Relaxed structures from a DFT study of these cases:
- Sn on In's site with added H near the interface of amorphous HfO2 on amorphous In3GaZn2O8
- Sn on In's site near the interface of amorphous HfO2 on amorphous In3GaZn2O8

They can include metastable forms and reference structures, such as a clean host or a free molecule. Learned potentials proposed many of the starting structures, and made any amorphous part.

A periodic cell (Ga10HHf40In29O160SnZn20, charge +2), relaxed in r2SCAN:
261
Lattice="11 0 0 0 11 0 0 0 26.6804" pbc="T T T"
In 1.722 9.25 0.244
O 4.355 5.758 0.342
O 5.047 0.045 0.537
Ga 0.842 4.088 0.741
O 3.472 8.282 0.749
In 9.65 1.828 0.948
O 10.511 5.402 0.935
Zn 5.05 1.908 1.082
O 0.404 7.802 1.15
O 7.012 5.315 1.433
Zn 6.908 7.399 1.413
O 7.402 9.663 1.48
O 8.853 7.357 1.638
In 9.605 9.411 1.785
In 1.916 0.963 1.92
O 0.593 2.615 1.926
O 0.696 10.241 1.892
O 1.943 5.074 1.973
In 4.879 9.531 1.964
In 3.646 6.541 2.108
Zn 7.196 0.459 2.192
In 8.881 5.262 2.349
O 3.573 2.174 2.444
Zn 5.893 4.153 2.433
Ga 0.719 6.458 2.415
O 9.21 0.426 2.489
O 6.418 2.311 2.508
O 9.156 3.213 2.844
O 5.389 7.633 2.771
O 3.132 10.434 2.946
Zn 3.021 3.831 3.259
O 2.096 7.334 3.348
O 4.591 5.056 3.484
O 5.8 10.74 3.563
O 10.495 5.931 3.685
In 1.526 9.264 3.656
Zn 4.245 0.874 3.852
O 10.263 9.125 3.905
Zn 7.706 2.428 3.966
In 0.009 3.399 3.987
O 0.647 1.302 4.299
O 7.868 5.661 4.257
In 9.915 0.15 4.51
In 5.761 6.621 4.649
In 9.219 7.413 4.629
O 1.856 4.011 4.76
O 8.006 0.737 5.002
O 7.27 8.124 4.972
In 6.648 10.002 5.351
O 3.511 1.323 5.536
O 7.054 3.125 5.704
O 9.851 3.768 5.705
O 3.821 6.986 5.683
O 1.853 9.463 5.743
Ga 8.017 4.703 5.855
In 2.577 5.367 6.134
In 1.557 0.965 6.167
O 6.243 5.516 6.368
O 4.77 9.75 6.442
O 9.914 7.912 6.537
Ga 3.342 8.551 6.51
O 10.645 0.071 6.572
Zn 5.412 3.605 6.864
Ga 4.248 0.448 7.003
In 7.62 1.501 7.003
Zn 0.327 9.143 6.965
O 7.539 10.408 7.256
O 5.558 1.622 7.446
O 0.93 5.497 7.44
O 3.657 4.189 7.476
O 8.805 5.306 7.468
H 2.011 3.249 7.562
Sn 10.504 4.045 7.627
O 1.203 2.683 7.707
Ga 9.111 7.086 7.926
O 2.657 0.346 7.957
O 9.249 2.357 8.012
Zn 6.279 6.081 8.172
O 2.723 8.108 8.194
In 10.046 0.352 8.578
O 7.496 7.538 8.711
O 6.298 4.085 8.766
O 0.412 9.705 8.863
Zn 1.435 6.712 8.977
In 6.938 9.607 9.065
O 10.382 6.997 9.266
Zn 2.125 1.83 9.416
Zn 5.482 1.33 9.483
O 7.387 1.3 9.606
In 4.271 4.435 9.555
In 2.564 9.732 9.554
O 4.979 10.412 9.556
In 8.008 3.409 9.739
O 10.089 4.236 9.673
O 5.241 6.402 9.829
O 8.952 9.964 9.791
O 3.991 2.411 9.884
O 2.612 5.633 10.199
Ga 10.475 8.748 10.292
O 10.432 1.169 10.437
O 1.299 7.999 10.698
O 2.297 0.394 10.771
Ga 9.801 5.896 10.76
In 6.99 7.024 11.024
O 1.645 2.934 11.116
O 8.02 5.221 11.1
O 6.592 9.042 11.133
In 3.747 7.134 11.164
In 8.502 0.585 11.266
O 9.14 7.624 11.334
O 3.535 9.12 11.526
In 10.619 2.983 11.584
Ga 5.13 10.102 11.565
O 8.518 2.702 11.728
Zn 0.738 0.344 11.856
In 3.578 1.905 11.945
O 4.043 4.069 12.057
In 2.009 4.756 12.085
O 10.843 5.174 12.122
O 10.776 9.659 12.071
O 5.461 0.88 12.162
O 5.405 6.731 12.546
In 1.327 8.317 12.79
Zn 8.046 4.186 12.904
O 8.033 10.671 13.018
O 10.791 1.47 13.131
O 2.598 6.568 13.124
In 9.111 8.779 13.113
Ga 4.966 5.073 13.267
O 2.605 0.98 13.551
O 5.182 9.847 13.636
O 6.383 4.056 13.768
O 10.694 7.452 13.834
O 1.205 3.887 13.906
O 7.706 7.661 14.046
Zn 5.858 8.041 13.992
Hf 6.35 0.406 14.232
Zn 3.366 10.353 14.348
O 9.191 4.556 14.397
Hf 10.96 5.55 14.376
O 2.243 8.741 14.644
Zn 9.777 0.696 14.712
Hf 1.177 1.996 14.697
O 4.305 5.281 14.993
O 5.182 1.911 15.07
O 8.067 0.402 15.392
Hf 3.131 6.984 15.362
O 0.488 10.922 15.36
Zn 8.274 6.703 15.57
O 10.428 2.41 15.652
O 4.891 7.97 15.667
Hf 5.812 3.879 15.766
O 1.476 5.886 15.805
O 2.451 2.374 16.215
O 9.99 5.933 16.236
O 5.832 10.743 16.159
O 3.096 10.708 16.284
O 7.474 2.779 16.357
Hf 9.239 3.845 16.438
O 6.945 5.431 16.372
Hf 1.35 9.722 16.69
Hf 4.331 1.191 16.848
O 7.64 7.935 17.038
Hf 5.811 8.926 17.208
Hf 7.79 0.908 17.326
O 4.66 3.387 17.333
O 2.483 7.816 17.253
O 10.792 8.274 17.367
O 0.131 4.105 17.583
Hf 0.64 6.4 17.646
O 9.485 10.68 17.656
Hf 2.013 3.311 17.909
O 9.235 2.081 18.236
O 8.62 4.644 18.213
O 5.942 1.263 18.308
Hf 7.069 6.014 18.347
Hf 9.04 8.801 18.336
O 5.3 7.38 18.423
O 4.49 9.901 18.518
O 7.224 10.022 18.513
O 1.284 10.664 18.472
O 3.356 1.871 18.667
O 2.182 5.18 18.705
O 0.888 2.133 19.12
Hf 10.479 0.562 19.234
O 5.974 4.806 19.341
Hf 5.236 2.99 19.441
Hf 10.048 3.681 19.435
Hf 3.615 8.151 19.393
O 10.68 5.877 19.495
O 8.335 7.185 19.487
O 1.502 7.724 19.741
O 10.012 9.479 19.996
Hf 5.901 10.701 20.037
Hf 2.498 0.673 20.094
O 6.826 2.426 20.499
Hf 1.531 5.781 20.637
O 4.516 1.037 20.725
O 9.818 1.946 20.703
O 8.718 4.506 20.741
O 3.63 6.566 20.655
O 2.718 9.713 20.745
O 5.077 9.032 20.906
O 0.631 0.186 21.005
O 0.489 3.993 21.032
O 4.291 3.686 21.142
Hf 9.294 6.355 21.139
Hf 0.704 9.073 21.194
O 7.331 10.658 21.385
O 2.298 1.924 21.717
O 0.105 6.982 21.879
Hf 7.486 3.473 21.987
Hf 0.313 2.146 22.077
O 8.028 7.62 22.093
Hf 4.403 5.488 22.218
O 6.418 5.2 22.389
O 2.261 5.634 22.538
Hf 3.904 9.137 22.597
Hf 4.151 2.149 22.651
Hf 8.207 9.531 22.668
O 1.962 8.563 22.831
O 10.222 9.405 22.8
O 4.21 0.032 23.121
O 8.871 5.385 23.096
O 6.193 2.356 23.261
O 8.898 2.614 23.278
O 4.797 7.372 23.282
O 4.038 4.053 23.631
O 0.606 0.673 23.723
O 0.439 3.254 23.814
Hf 7.267 6.589 23.803
Hf 1.353 6.86 23.824
O 7.276 8.65 24.272
O 8.614 10.921 24.271
Hf 9.73 4.207 24.538
O 3.213 1.833 24.558
Hf 7.527 1.714 24.686
Hf 10.512 10.253 24.686
O 6.138 0.193 24.944
O 10.938 5.907 24.924
O 3.733 9.205 24.873
O 5.761 5.8 25.003
O 2.805 6.304 25.064
O 0.577 8.499 25.247
Hf 4.133 0.125 25.262
Hf 1.18 1.904 25.256
O 8.06 3.512 25.503
O 8.403 6.284 25.517
Hf 3.867 4.329 25.599
Hf 4.49 7.387 25.589
Hf 7.293 9.886 26.069
O 10.848 0.578 26.2
O 10.612 3.138 26.21
O 9.296 9.153 26.237
O 2.188 3.5 26.3
Zn 6.778 4.702 26.302
O 5.306 3.17 26.361
Hf 10.039 7.113 26.362
O 2.385 0.313 26.507
O 6.035 8.305 26.566
O 7.929 0.97 26.67

A periodic cell (Ga10HHf40In29O160SnZn20, charge +2), relaxed in r2SCAN:
261
Lattice="11 0 0 0 11 0 0 0 26.6804" pbc="T T T"
In 1.718 9.224 0.238
O 4.352 5.736 0.338
O 5.05 0.047 0.525
Ga 0.849 4.081 0.707
O 3.475 8.266 0.721
In 9.662 1.796 0.92
O 10.507 5.376 0.943
Zn 5.072 1.907 1.08
O 0.405 7.766 1.135
O 7.03 5.309 1.43
Zn 6.919 7.392 1.415
O 7.406 9.649 1.472
O 8.861 7.333 1.657
In 9.607 9.389 1.783
In 1.938 0.924 1.903
O 0.604 2.566 1.853
In 4.89 9.522 1.935
O 0.703 10.211 1.885
O 1.922 5.017 2.007
In 3.63 6.526 2.086
Zn 7.212 0.464 2.166
O 3.583 2.162 2.421
Zn 5.907 4.159 2.426
In 8.884 5.235 2.37
Ga 0.71 6.433 2.417
O 9.217 0.411 2.479
O 6.447 2.326 2.517
O 5.371 7.628 2.745
O 9.19 3.197 2.892
O 3.149 10.406 2.926
Zn 3.08 3.811 3.285
O 2.095 7.324 3.304
O 4.607 5.058 3.476
O 5.817 10.759 3.53
O 10.511 5.872 3.712
In 1.538 9.253 3.667
Zn 4.238 0.855 3.833
In 0.123 3.365 3.843
O 10.259 9.097 3.886
Zn 7.698 2.429 4.005
O 0.689 1.269 4.251
O 7.874 5.63 4.283
In 9.939 0.125 4.488
In 5.696 6.666 4.637
In 9.224 7.394 4.636
O 1.899 3.93 4.791
O 7.263 8.117 4.89
O 8.045 0.764 5.047
In 6.638 9.989 5.303
O 3.498 1.366 5.49
O 3.773 6.932 5.67
O 1.818 9.352 5.733
O 7.12 3.139 5.787
O 10.137 3.453 5.76
Ga 7.827 4.819 5.943
H 9.708 2.609 5.953
In 1.531 1.207 6.204
In 2.6 5.263 6.212
O 4.721 9.716 6.324
O 6.201 5.626 6.402
O 10.646 0.114 6.532
O 9.894 7.943 6.534
Ga 3.305 8.501 6.501
Ga 4.216 0.406 6.907
Zn 5.439 3.548 6.945
Zn 0.296 9.207 6.948
In 7.575 1.405 7.106
O 7.428 10.332 7.219
O 8.971 5.283 7.319
O 5.515 1.58 7.425
O 3.802 4.294 7.544
O 0.962 5.441 7.499
Sn 10.602 3.983 7.787
O 2.674 0.335 7.895
O 0.87 2.375 7.919
Ga 9.143 7.058 7.916
O 9.143 2.417 8.025
Zn 6.186 6.149 8.215
O 2.775 8.098 8.228
In 10.294 0.548 8.578
O 7.532 7.496 8.72
O 6.323 4.141 8.781
O 0.463 9.751 8.848
Zn 1.453 6.746 8.994
In 6.989 9.583 9.076
O 10.402 7.008 9.265
Zn 2.129 1.94 9.364
Zn 5.409 1.282 9.463
In 2.61 9.788 9.519
O 7.319 1.302 9.59
In 4.283 4.465 9.618
O 4.976 10.367 9.561
O 10.049 4.265 9.74
O 9.008 10.042 9.709
In 7.975 3.413 9.778
O 3.988 2.438 9.884
O 5.235 6.449 9.883
O 2.608 5.659 10.23
Ga 10.487 8.81 10.261
O 10.406 1.225 10.5
O 2.287 0.456 10.72
O 1.296 8.029 10.708
Ga 9.797 5.949 10.79
O 8.02 5.255 11.148
In 6.985 7.044 11.076
O 6.625 9.072 11.145
In 8.49 0.581 11.218
O 1.63 2.968 11.162
In 3.711 7.186 11.179
O 9.145 7.682 11.314
O 3.521 9.171 11.558
Ga 5.138 10.114 11.568
O 8.483 2.705 11.746
In 10.598 3.021 11.653
Zn 0.756 0.386 11.854
In 3.553 1.915 11.932
O 4.048 4.092 12.054
In 2.006 4.782 12.111
O 10.838 5.217 12.15
O 10.776 9.706 12.063
O 5.442 0.895 12.162
O 5.376 6.767 12.566
In 1.31 8.358 12.796
Zn 8.039 4.206 12.918
O 8.03 10.705 13
O 2.576 6.596 13.15
In 9.108 8.819 13.104
O 10.795 1.49 13.154
Ga 4.958 5.099 13.272
O 2.589 0.986 13.545
O 5.194 9.864 13.644
O 6.375 4.084 13.774
O 10.68 7.496 13.848
O 1.192 3.913 13.932
O 7.709 7.66 14.014
Zn 5.864 8.061 14.009
Hf 6.353 0.429 14.221
Zn 3.369 10.368 14.34
O 9.197 4.569 14.402
Hf 10.956 5.588 14.388
Zn 9.777 0.711 14.708
Hf 1.175 2.014 14.707
O 2.236 8.762 14.659
O 4.295 5.294 14.999
O 5.179 1.927 15.067
O 8.07 0.403 15.385
Hf 3.129 6.999 15.363
O 0.488 10.94 15.366
Zn 8.269 6.719 15.558
O 10.426 2.416 15.667
O 4.888 7.987 15.673
Hf 5.811 3.891 15.765
O 1.471 5.915 15.816
O 2.459 2.39 16.218
O 9.982 5.951 16.245
O 5.841 10.762 16.16
O 7.474 2.787 16.349
O 3.102 10.722 16.28
Hf 9.239 3.857 16.436
O 6.945 5.444 16.369
Hf 1.355 9.733 16.679
Hf 4.334 1.204 16.844
O 7.639 7.952 17.025
Hf 5.811 8.943 17.208
Hf 7.787 0.913 17.318
O 4.664 3.401 17.337
O 2.498 7.829 17.27
O 10.799 8.287 17.364
O 0.131 4.116 17.584
O 9.484 10.685 17.649
Hf 0.641 6.415 17.658
Hf 2.012 3.318 17.913
O 9.231 2.083 18.236
O 8.614 4.646 18.214
O 5.943 1.272 18.304
Hf 7.065 6.022 18.343
Hf 9.041 8.807 18.327
O 5.304 7.389 18.42
O 4.488 9.91 18.52
O 7.226 10.03 18.514
O 1.288 10.669 18.468
O 3.357 1.879 18.666
O 2.184 5.186 18.708
O 0.885 2.135 19.116
Hf 10.479 0.563 19.227
O 5.978 4.814 19.349
Hf 5.237 2.995 19.433
Hf 10.044 3.68 19.43
Hf 3.604 8.151 19.372
O 10.675 5.875 19.498
O 8.337 7.189 19.478
O 1.488 7.719 19.73
O 10.012 9.48 19.989
Hf 5.907 10.707 20.038
Hf 2.502 0.666 20.082
O 6.825 2.42 20.494
Hf 1.527 5.779 20.637
O 4.516 1.038 20.72
O 9.817 1.943 20.699
O 8.719 4.503 20.741
O 3.624 6.58 20.653
O 2.718 9.703 20.734
O 5.087 9.039 20.904
O 0.634 0.182 20.998
O 0.491 3.989 21.026
O 4.285 3.684 21.13
Hf 9.292 6.354 21.133
Hf 0.704 9.069 21.186
O 7.336 10.665 21.39
O 2.3 1.918 21.708
O 0.103 6.976 21.879
Hf 7.487 3.464 21.979
Hf 0.317 2.139 22.064
O 8.021 7.615 22.086
Hf 4.404 5.485 22.201
O 6.418 5.189 22.384
O 2.264 5.627 22.533
Hf 4.151 2.143 22.638
Hf 3.909 9.126 22.585
Hf 8.205 9.524 22.663
O 1.964 8.553 22.823
O 10.219 9.399 22.791
O 4.207 0.024 23.109
O 8.871 5.384 23.094
O 6.193 2.346 23.255
O 8.897 2.603 23.272
O 4.811 7.36 23.274
O 4.044 4.048 23.615
O 0.61 0.661 23.714
O 0.443 3.242 23.801
Hf 7.261 6.579 23.794
Hf 1.354 6.852 23.82
O 7.279 8.638 24.27
O 8.617 10.909 24.274
Hf 9.732 4.193 24.523
O 3.22 1.829 24.551
Hf 7.523 1.706 24.678
Hf 10.517 10.239 24.676
O 6.143 0.178 24.934
O 10.94 5.892 24.925
O 3.748 9.194 24.855
O 5.76 5.784 25.002
O 2.81 6.298 25.056
Hf 4.136 0.115 25.248
Hf 1.186 1.893 25.242
O 0.577 8.485 25.236
O 8.067 3.498 25.498
O 8.395 6.27 25.517
Hf 3.887 4.313 25.583
Hf 4.491 7.377 25.578
Hf 7.297 9.87 26.059
O 10.852 0.564 26.188
O 10.613 3.126 26.189
O 9.299 9.133 26.235
O 5.327 3.155 26.346
O 2.193 3.504 26.271
Zn 6.799 4.702 26.295
Hf 10.034 7.092 26.359
O 2.386 0.289 26.489
O 6.038 8.293 26.564
O 7.923 0.959 26.672

A periodic cell (Ga10HHf40In29O160SnZn20, charge +2), relaxed in r2SCAN:
261
Lattice="11 0 0 0 11 0 0 0 26.6804" pbc="T T T"
In 1.72 9.254 0.248
O 4.359 5.754 0.331
O 5.043 0.055 0.532
Ga 0.85 4.076 0.748
O 3.472 8.281 0.73
In 9.671 1.814 0.945
O 10.522 5.399 0.92
Zn 5.029 1.918 1.073
O 0.404 7.803 1.147
O 7.019 5.324 1.412
Zn 6.917 7.411 1.41
O 7.412 9.652 1.463
O 8.862 7.354 1.651
In 9.608 9.411 1.778
In 1.917 0.972 1.904
O 0.581 2.609 1.929
In 4.866 9.532 1.946
O 0.693 10.25 1.896
O 1.946 5.059 1.987
Zn 7.191 0.466 2.131
In 3.646 6.535 2.091
In 8.889 5.248 2.316
O 3.565 2.192 2.436
Zn 5.891 4.161 2.398
Ga 0.73 6.456 2.409
O 9.204 0.425 2.48
O 6.427 2.324 2.468
O 5.38 7.636 2.754
O 9.162 3.222 2.895
O 3.122 10.44 2.931
Zn 3.022 3.834 3.3
O 2.109 7.343 3.319
O 4.602 5.053 3.469
O 5.792 10.761 3.518
O 10.511 5.899 3.674
In 1.529 9.264 3.663
Zn 4.229 0.877 3.834
Zn 7.679 2.401 3.944
O 10.264 9.122 3.894
In 10.996 3.46 4.03
O 7.887 5.656 4.221
O 0.6 1.377 4.351
In 9.915 0.154 4.498
In 5.745 6.617 4.625
In 9.214 7.412 4.581
O 1.864 4.006 4.81
O 7.268 8.122 4.904
O 7.992 0.727 4.978
In 6.618 9.983 5.296
O 3.48 1.362 5.498
O 7.079 3.131 5.697
O 3.83 6.93 5.723
O 1.821 9.377 5.741
O 9.869 3.879 5.806
Ga 8.067 4.689 5.79
In 1.52 1.071 6.222
In 2.595 5.277 6.256
O 4.728 9.744 6.349
O 6.344 5.595 6.357
O 10.606 0.011 6.543
O 9.911 7.811 6.519
Ga 3.319 8.517 6.5
Ga 4.252 0.456 6.915
Zn 5.536 3.632 6.91
Zn 0.28 9.133 6.946
In 7.617 1.44 6.978
O 7.445 10.37 7.21
O 5.562 1.622 7.438
O 3.915 4.393 7.546
O 8.689 5.288 7.58
O 0.948 5.376 7.556
Sn 10.575 3.886 7.746
O 2.709 0.334 7.908
O 0.849 2.305 7.888
Zn 5.989 6.335 8.046
Ga 9.06 7.158 7.957
O 9.105 2.359 8.078
H 7.884 4.98 8.104
O 2.775 8.077 8.22
In 10.265 0.489 8.581
O 6.494 4.179 8.748
O 7.436 7.581 8.691
O 0.482 9.71 8.844
Zn 1.444 6.704 9.006
In 6.984 9.693 9.097
O 10.358 6.995 9.25
Zn 2.127 1.93 9.356
Zn 5.42 1.279 9.456
In 2.63 9.779 9.502
In 4.357 4.46 9.617
O 4.946 10.373 9.574
O 7.312 1.181 9.709
O 10.054 4.209 9.724
O 9.036 9.993 9.72
O 5.231 6.455 9.811
O 4.006 2.447 9.863
In 7.988 3.273 9.861
O 2.643 5.63 10.221
Ga 10.505 8.768 10.268
O 10.424 1.196 10.5
O 2.301 0.444 10.711
O 1.28 7.958 10.708
Ga 9.792 5.895 10.771
In 6.993 7.035 10.999
O 8.014 5.219 11.141
O 6.615 9.066 11.141
O 1.652 2.946 11.151
In 3.718 7.169 11.163
In 8.562 0.511 11.289
O 9.137 7.637 11.311
O 3.505 9.149 11.551
Ga 5.128 10.1 11.582
In 10.626 2.991 11.665
O 8.515 2.656 11.816
Zn 0.784 0.351 11.86
In 3.56 1.904 11.924
O 4.076 4.076 12.04
In 2.026 4.766 12.096
O 10.848 5.186 12.135
O 10.782 9.673 12.059
O 5.429 0.878 12.191
O 5.395 6.743 12.519
In 1.325 8.329 12.791
Zn 8.05 4.212 12.926
O 8.045 10.637 13.045
O 2.592 6.573 13.143
In 9.117 8.753 13.11
O 10.804 1.446 13.155
Ga 4.978 5.087 13.263
O 2.591 0.96 13.534
O 5.193 9.834 13.641
O 6.387 4.072 13.783
O 10.698 7.46 13.841
O 1.202 3.879 13.911
O 7.711 7.618 14.03
Zn 5.871 8.03 13.989
Hf 6.349 0.408 14.23
Zn 3.373 10.348 14.34
O 9.213 4.547 14.409
Hf 10.973 5.556 14.384
Zn 9.781 0.682 14.722
Hf 1.183 1.984 14.709
O 2.243 8.742 14.652
O 4.305 5.284 14.986
O 5.189 1.916 15.079
O 8.063 0.428 15.395
Hf 3.138 6.986 15.36
O 0.492 10.918 15.371
Zn 8.28 6.698 15.577
O 10.438 2.4 15.666
O 4.9 7.966 15.665
Hf 5.813 3.885 15.773
O 1.487 5.886 15.813
O 2.464 2.373 16.216
O 9.999 5.936 16.241
O 5.833 10.742 16.154
O 3.103 10.71 16.277
O 7.477 2.795 16.371
Hf 9.254 3.842 16.442
O 6.937 5.443 16.379
Hf 1.361 9.718 16.692
Hf 4.335 1.191 16.847
O 7.65 7.945 17.031
Hf 5.818 8.928 17.203
Hf 7.794 0.918 17.329
O 4.653 3.401 17.34
O 2.497 7.819 17.261
O 10.801 8.277 17.368
O 0.143 4.108 17.585
Hf 0.648 6.403 17.651
O 9.489 10.686 17.654
Hf 2.028 3.315 17.909
O 9.244 2.087 18.236
O 8.63 4.651 18.213
O 5.946 1.268 18.305
Hf 7.074 6.016 18.35
Hf 9.046 8.807 18.332
O 5.31 7.384 18.423
O 4.495 9.904 18.515
O 7.229 10.027 18.511
O 1.293 10.664 18.473
O 3.363 1.87 18.666
O 2.192 5.183 18.707
O 0.898 2.135 19.119
Hf 10.488 0.566 19.23
O 5.984 4.809 19.348
Hf 5.241 2.993 19.439
Hf 10.057 3.684 19.434
Hf 3.618 8.151 19.383
O 10.688 5.877 19.496
O 8.346 7.19 19.484
O 1.505 7.724 19.736
O 10.018 9.484 19.993
Hf 5.907 10.703 20.033
Hf 2.506 0.673 20.091
O 6.833 2.426 20.496
Hf 1.539 5.782 20.636
O 4.523 1.04 20.722
O 9.825 1.948 20.701
O 8.726 4.507 20.739
O 3.635 6.572 20.652
O 2.725 9.711 20.74
O 5.087 9.036 20.903
O 0.638 0.187 21.003
O 0.497 3.994 21.032
O 4.293 3.687 21.136
Hf 9.302 6.356 21.135
Hf 0.711 9.074 21.188
O 7.341 10.662 21.38
O 2.305 1.924 21.716
O 0.112 6.983 21.877
Hf 7.495 3.471 21.983
Hf 0.321 2.146 22.073
O 8.034 7.619 22.088
Hf 4.412 5.491 22.21
O 6.426 5.198 22.384
O 2.27 5.635 22.534
Hf 4.158 2.151 22.645
Hf 3.91 9.139 22.59
Hf 8.214 9.53 22.659
O 1.966 8.566 22.826
O 10.228 9.403 22.794
O 4.217 0.035 23.114
O 8.878 5.383 23.094
O 6.201 2.356 23.259
O 8.907 2.612 23.276
O 4.799 7.372 23.275
O 4.045 4.054 23.623
O 0.612 0.672 23.718
O 0.448 3.253 23.811
Hf 7.276 6.587 23.797
Hf 1.36 6.863 23.817
O 7.282 8.648 24.263
O 8.62 10.917 24.267
Hf 9.739 4.205 24.534
O 3.219 1.836 24.554
Hf 7.534 1.714 24.683
Hf 10.52 10.249 24.678
O 6.146 0.192 24.941
O 10.943 5.909 24.914
O 3.742 9.207 24.862
O 5.766 5.802 24.992
O 2.809 6.301 25.059
O 0.586 8.497 25.243
Hf 4.139 0.126 25.254
Hf 1.186 1.902 25.25
O 8.066 3.512 25.499
O 8.409 6.289 25.513
Hf 3.865 4.328 25.589
Hf 4.493 7.387 25.576
Hf 7.303 9.876 26.052
O 10.857 0.571 26.194
O 10.618 3.132 26.205
O 9.305 9.147 26.228
O 5.309 3.171 26.348
O 2.193 3.494 26.301
Zn 6.778 4.701 26.286
Hf 10.05 7.111 26.352
O 2.389 0.311 26.5
O 6.037 8.305 26.555
O 7.938 0.967 26.669
